Relaxed surfaces of Y4ZrN5 (I4/m)

Miller indices refer to the conventional cell with roughly a = 7.7 Å, c = 4.9 Å. A slab's termination, or an adsorbate's site, needn't be the most stable one. Unless it was free, the lattice is the bulk crystal's, which may come from another functional.

A (001) slab (25 N, 20 Y and 5 Zr atoms), relaxed in r2SCAN:
50
Lattice="7.6168 0 0 0 7.6168 0 0 0 24.9487" pbc="T T F"
Y 5.322 0.807 7.686
N 3.087 1.64 7.702
Y 0.807 2.295 7.686
N 5.977 3.087 7.702
N 1.64 4.529 7.702
Y 6.81 5.322 7.686
N 4.529 5.977 7.702
Y 2.295 6.81 7.686
N 0 0 7.812
Zr 3.808 3.808 7.884
Zr 0 0 10.015
N 5.417 0.737 10.01
N 0.737 2.2 10.01
N 3.808 3.808 10.022
N 6.88 5.417 10.01
N 2.2 6.88 10.01
Y 3.041 1.509 10.089
Y 6.108 3.041 10.089
Y 1.509 4.576 10.089
Y 4.576 6.108 10.089
N 0 0 12.474
Y 5.346 0.763 12.474
N 3.078 1.61 12.474
Y 0.763 2.271 12.474
N 6.007 3.078 12.474
Zr 3.808 3.808 12.474
N 1.61 4.538 12.474
Y 6.854 5.346 12.474
N 4.538 6.007 12.474
Y 2.271 6.854 12.474
Zr 0 0 14.933
N 5.417 0.737 14.938
Y 3.041 1.509 14.86
N 0.737 2.2 14.938
Y 6.108 3.041 14.86
N 3.808 3.808 14.927
Y 1.509 4.576 14.86
N 6.88 5.417 14.938
Y 4.576 6.108 14.86
N 2.2 6.88 14.938
N 0 0 17.136
Zr 3.808 3.808 17.064
N 3.087 1.64 17.247
N 5.977 3.087 17.247
N 1.64 4.529 17.247
N 4.529 5.977 17.247
Y 5.322 0.807 17.263
Y 0.807 2.295 17.263
Y 6.81 5.322 17.263
Y 2.295 6.81 17.263

A (310) slab (25 N, 20 Y and 5 Zr atoms), relaxed in r2SCAN:
50
Lattice="4.8243 0 0 2.4122 12.0433 0 0 0 25.1481" pbc="T T F"
Y 2.412 0.045 7.799
N 4.824 0.16 7.796
N 4.824 4.645 7.8
Y 2.412 4.77 7.794
N 2.412 7.233 7.755
Y 4.824 7.235 7.779
Y 2.412 9.634 7.798
N 2.412 2.408 7.857
N 4.824 9.64 7.918
Zr 4.824 2.408 7.972
N 4.824 2.407 10.059
N 4.824 7.307 10.099
N 2.412 9.641 10.106
Zr 4.824 9.643 10.147
N 4.824 11.954 10.135
Y 2.412 2.412 10.217
N 2.412 4.813 10.211
Y 4.824 4.844 10.193
Y 2.412 7.229 10.153
Y 2.412 12.014 10.197
Y 4.824 7.225 12.542
N 4.824 9.631 12.465
Y 4.824 2.41 12.606
N 2.412 2.516 12.594
Zr 2.412 4.817 12.574
N 4.824 4.817 12.574
N 2.412 7.119 12.554
Y 2.412 9.638 12.559
Y 4.824 12.04 12.589
N 4.824 0.004 12.683
N 2.412 4.822 14.937
Y 2.412 7.223 14.931
N 4.824 2.328 15.049
Y 2.412 2.406 14.995
Y 4.824 4.79 14.955
N 2.412 9.724 15.013
Y 4.824 9.664 14.951
Zr 2.412 12.035 15.001
N 4.824 12.037 15.042
N 4.824 7.228 15.089
Zr 4.824 7.226 17.176
N 2.412 12.038 17.23
N 4.824 4.989 17.348
N 2.412 7.226 17.291
Y 2.412 9.589 17.349
Y 2.412 0.001 17.35
N 2.412 2.402 17.393
Y 4.824 2.4 17.369
Y 2.412 4.865 17.354
N 4.824 9.475 17.352
